Relaxed structures from a DFT study of these cases:
- Pd (Fm-3m)
- pseudomorphic Pd on V(100)

They can include metastable forms and reference structures, such as a clean host or a free molecule. Learned potentials proposed many of the starting structures, and made any amorphous part.

Whole layers (PdV10, net moment 0.4 μB), relaxed in r2SCAN+rVV10 with the first 2 atoms held:
11
Lattice="2.9752 0 0 0 2.9752 0 0 0 35.4" pbc="T T F"
V 0 0 2
V 1.488 1.488 3.488
V 0 0 4.962
V 1.488 1.488 6.477
V 0.002 0 7.952
V 1.491 1.488 9.437
V 0.006 0 10.923
V 1.495 1.488 12.443
V 0.008 0 13.897
V 1.497 1.488 15.322
Pd 0.009 0 16.843

Whole layers (PdV10), relaxed in PBEsol with the first 2 atoms held:
11
Lattice="2.9587 0 0 0 2.9587 0 0 0 35.2035" pbc="T T F"
V 0 0 1.989
V 1.479 1.479 3.468
V 2.957 0 4.903
V 1.476 1.479 6.425
V 2.955 0 7.89
V 1.475 1.479 9.368
V 2.954 0 10.845
V 1.473 1.479 12.355
V 2.95 0 13.803
V 1.469 1.479 15.223
Pd 2.948 0 16.738

Whole layers (PdV10), relaxed in rev-vdW-DF2 with the first 2 atoms held:
11
Lattice="2.976 0 0 0 2.976 0 0 0 35.4096" pbc="T T F"
V 0 0 2
V 1.488 1.488 3.489
V 2.975 0 4.934
V 1.486 1.488 6.463
V 2.974 0 7.938
V 1.486 1.488 9.423
V 2.974 0 10.908
V 1.484 1.488 12.428
V 2.97 0 13.886
V 1.479 1.488 15.311
Pd 2.967 0 16.851

Whole layers (PdV10, net moment 0.4 μB), relaxed in RPBE with the first 2 atoms held:
11
Lattice="3.0213 0 0 0 3.0213 0 0 0 35.9483" pbc="T T F"
V 0 0 2.031
V 1.511 1.511 3.542
V 0.001 0 5.017
V 1.513 1.511 6.561
V 0.004 0 8.058
V 1.516 1.511 9.567
V 0.006 0 11.075
V 1.516 1.511 12.617
V 0.004 0 14.095
V 1.509 1.511 15.537
Pd 3.02 0 17.103

Whole layers (Pd2V10, net moment 0.3 μB), relaxed in r2SCAN+rVV10 with the first 2 atoms held:
12
Lattice="2.9752 0 0 0 2.9752 0 0 0 35.4" pbc="T T F"
V 0 0 2
V 1.488 1.488 3.488
V 2.972 0 4.962
V 1.479 1.488 6.481
V 2.963 0 7.956
V 1.473 1.488 9.438
V 2.958 0 10.933
V 1.468 1.488 12.436
V 2.954 0 13.888
V 1.466 1.488 15.352
Pd 2.954 0 16.779
Pd 1.466 1.488 18.553

Whole layers (Pd2V10), relaxed in PBEsol with the first 2 atoms held:
12
Lattice="2.9587 0 0 0 2.9587 0 0 0 35.2035" pbc="T T F"
V 0 0 1.989
V 1.479 1.479 3.468
V 0 0 4.903
V 1.478 1.479 6.426
V 2.957 0 7.89
V 1.477 1.479 9.362
V 2.957 0 10.849
V 1.477 1.479 12.345
V 2.955 0 13.79
V 1.472 1.479 15.243
Pd 2.952 0 16.682
Pd 1.472 1.479 18.446

Whole layers (Pd2V10), relaxed in rev-vdW-DF2 with the first 2 atoms held:
12
Lattice="2.976 0 0 0 2.976 0 0 0 35.4096" pbc="T T F"
V 0 0 2
V 1.488 1.488 3.489
V 0 0 4.933
V 1.489 1.488 6.464
V 0.001 0 7.938
V 1.489 1.488 9.418
V 0.002 0 10.912
V 1.49 1.488 12.419
V 0.002 0 13.873
V 1.49 1.488 15.33
Pd 0.002 0 16.791
Pd 1.49 1.488 18.599

Whole layers (Pd2V10, net moment 0.4 μB), relaxed in RPBE with the first 2 atoms held:
12
Lattice="3.0213 0 0 0 3.0213 0 0 0 35.9483" pbc="T T F"
V 0 0 2.031
V 1.511 1.511 3.542
V 0 0 5.016
V 1.511 1.511 6.562
V 3.021 0 8.059
V 1.509 1.511 9.563
V 3.02 0 11.08
V 1.51 1.511 12.607
V 3.021 0 14.082
V 1.511 1.511 15.562
Pd 0 0 17.033
Pd 1.51 1.511 18.872

Whole layers (Pd3V10, net moment 0.4 μB), relaxed in r2SCAN+rVV10 with the first 2 atoms held:
13
Lattice="2.9752 0 0 0 2.9752 0 0 0 35.4" pbc="T T F"
V 0 0 2
V 1.488 1.488 3.488
V 2.973 0 4.963
V 1.481 1.488 6.48
V 2.964 0 7.955
V 1.472 1.488 9.439
V 2.958 0 10.929
V 1.47 1.488 12.438
V 2.958 0 13.897
V 1.471 1.488 15.345
Pd 2.959 0 16.808
Pd 1.472 1.488 18.613
Pd 2.96 0 20.291

Whole layers (Pd3V10), relaxed in PBEsol with the first 2 atoms held:
13
Lattice="2.9587 0 0 0 2.9587 0 0 0 35.2035" pbc="T T F"
V 0 0 1.989
V 1.479 1.479 3.468
V 0.001 0 4.903
V 1.481 1.479 6.425
V 0.003 0 7.89
V 1.484 1.479 9.364
V 0.006 0 10.846
V 1.486 1.479 12.347
V 0.007 0 13.798
V 1.486 1.479 15.236
Pd 0.006 0 16.709
Pd 1.486 1.479 18.516
Pd 0.006 0 20.181

Whole layers (Pd3V10), relaxed in rev-vdW-DF2 with the first 2 atoms held:
13
Lattice="2.976 0 0 0 2.976 0 0 0 35.4096" pbc="T T F"
V 0 0 2.001
V 1.488 1.488 3.489
V 0.003 0 4.933
V 1.496 1.488 6.464
V 0.013 0 7.938
V 1.505 1.488 9.421
V 0.02 0 10.91
V 1.509 1.488 12.421
V 0.022 0 13.881
V 1.509 1.488 15.325
Pd 0.021 0 16.817
Pd 1.508 1.488 18.658
Pd 0.02 0 20.368

Whole layers (Pd3V10, net moment 0.4 μB), relaxed in RPBE with the first 2 atoms held:
13
Lattice="3.0213 0 0 0 3.0213 0 0 0 35.9483" pbc="T T F"
V 0 0 2.031
V 1.511 1.511 3.542
V 0.001 3.02 5.016
V 1.512 1.508 6.563
V 0.003 3.016 8.06
V 1.515 1.504 9.566
V 0.006 3.014 11.078
V 1.517 1.502 12.611
V 0.008 3.012 14.091
V 1.52 1.502 15.558
Pd 0.01 3.012 17.062
Pd 1.521 1.502 18.942
Pd 0.011 3.013 20.682

Whole layers (PdV10, net moment 3 μB), relaxed in r2SCAN+rVV10 with the first 2 atoms held:
11
Lattice="2.9752 0 0 0 2.9752 0 0 0 35.4" pbc="T T F"
V 0 0 2
V 1.488 1.488 3.488
V 2.971 0 4.96
V 1.477 1.488 6.481
V 2.959 0 7.95
V 1.466 1.488 9.421
V 2.949 0 10.951
V 1.46 1.488 12.417
V 2.948 0 13.808
Pd 1.459 1.488 15.446
V 2.946 0 17.176

Whole layers (PdV10, net moment 3 μB), relaxed in PBEsol with the first 2 atoms held:
11
Lattice="2.9587 0 0 0 2.9587 0 0 0 35.2035" pbc="T T F"
V 0 0 1.989
V 1.479 1.479 3.468
V 2.958 0 4.9
V 1.477 1.479 6.428
V 2.953 0 7.891
V 1.471 1.479 9.349
V 2.948 0 10.876
V 1.468 1.479 12.332
V 2.946 0 13.704
Pd 1.466 1.479 15.36
V 2.946 0 16.994

Whole layers (PdV10, net moment 3.1 μB), relaxed in rev-vdW-DF2 with the first 2 atoms held:
11
Lattice="2.976 0 0 0 2.976 0 0 0 35.4096" pbc="T T F"
V 0 0 2
V 1.488 1.488 3.489
V 2.976 0 4.931
V 1.486 1.488 6.466
V 2.973 0 7.938
V 1.484 1.488 9.405
V 2.97 0 10.939
V 1.48 1.488 12.405
V 2.967 0 13.784
Pd 1.478 1.488 15.459
V 2.966 0 17.132

Whole layers (PdV10, net moment 2.8 μB), relaxed in RPBE with the first 2 atoms held:
11
Lattice="3.0213 0 0 0 3.0213 0 0 0 35.9483" pbc="T T F"
V 0 0 2.031
V 1.511 1.511 3.542
V 3.018 0 5.015
V 1.501 1.511 6.565
V 3.006 0 8.059
V 1.49 1.511 9.553
V 2.997 0 11.106
V 1.484 1.511 12.595
V 2.993 0 14
Pd 1.482 1.511 15.688
V 2.992 0 17.398
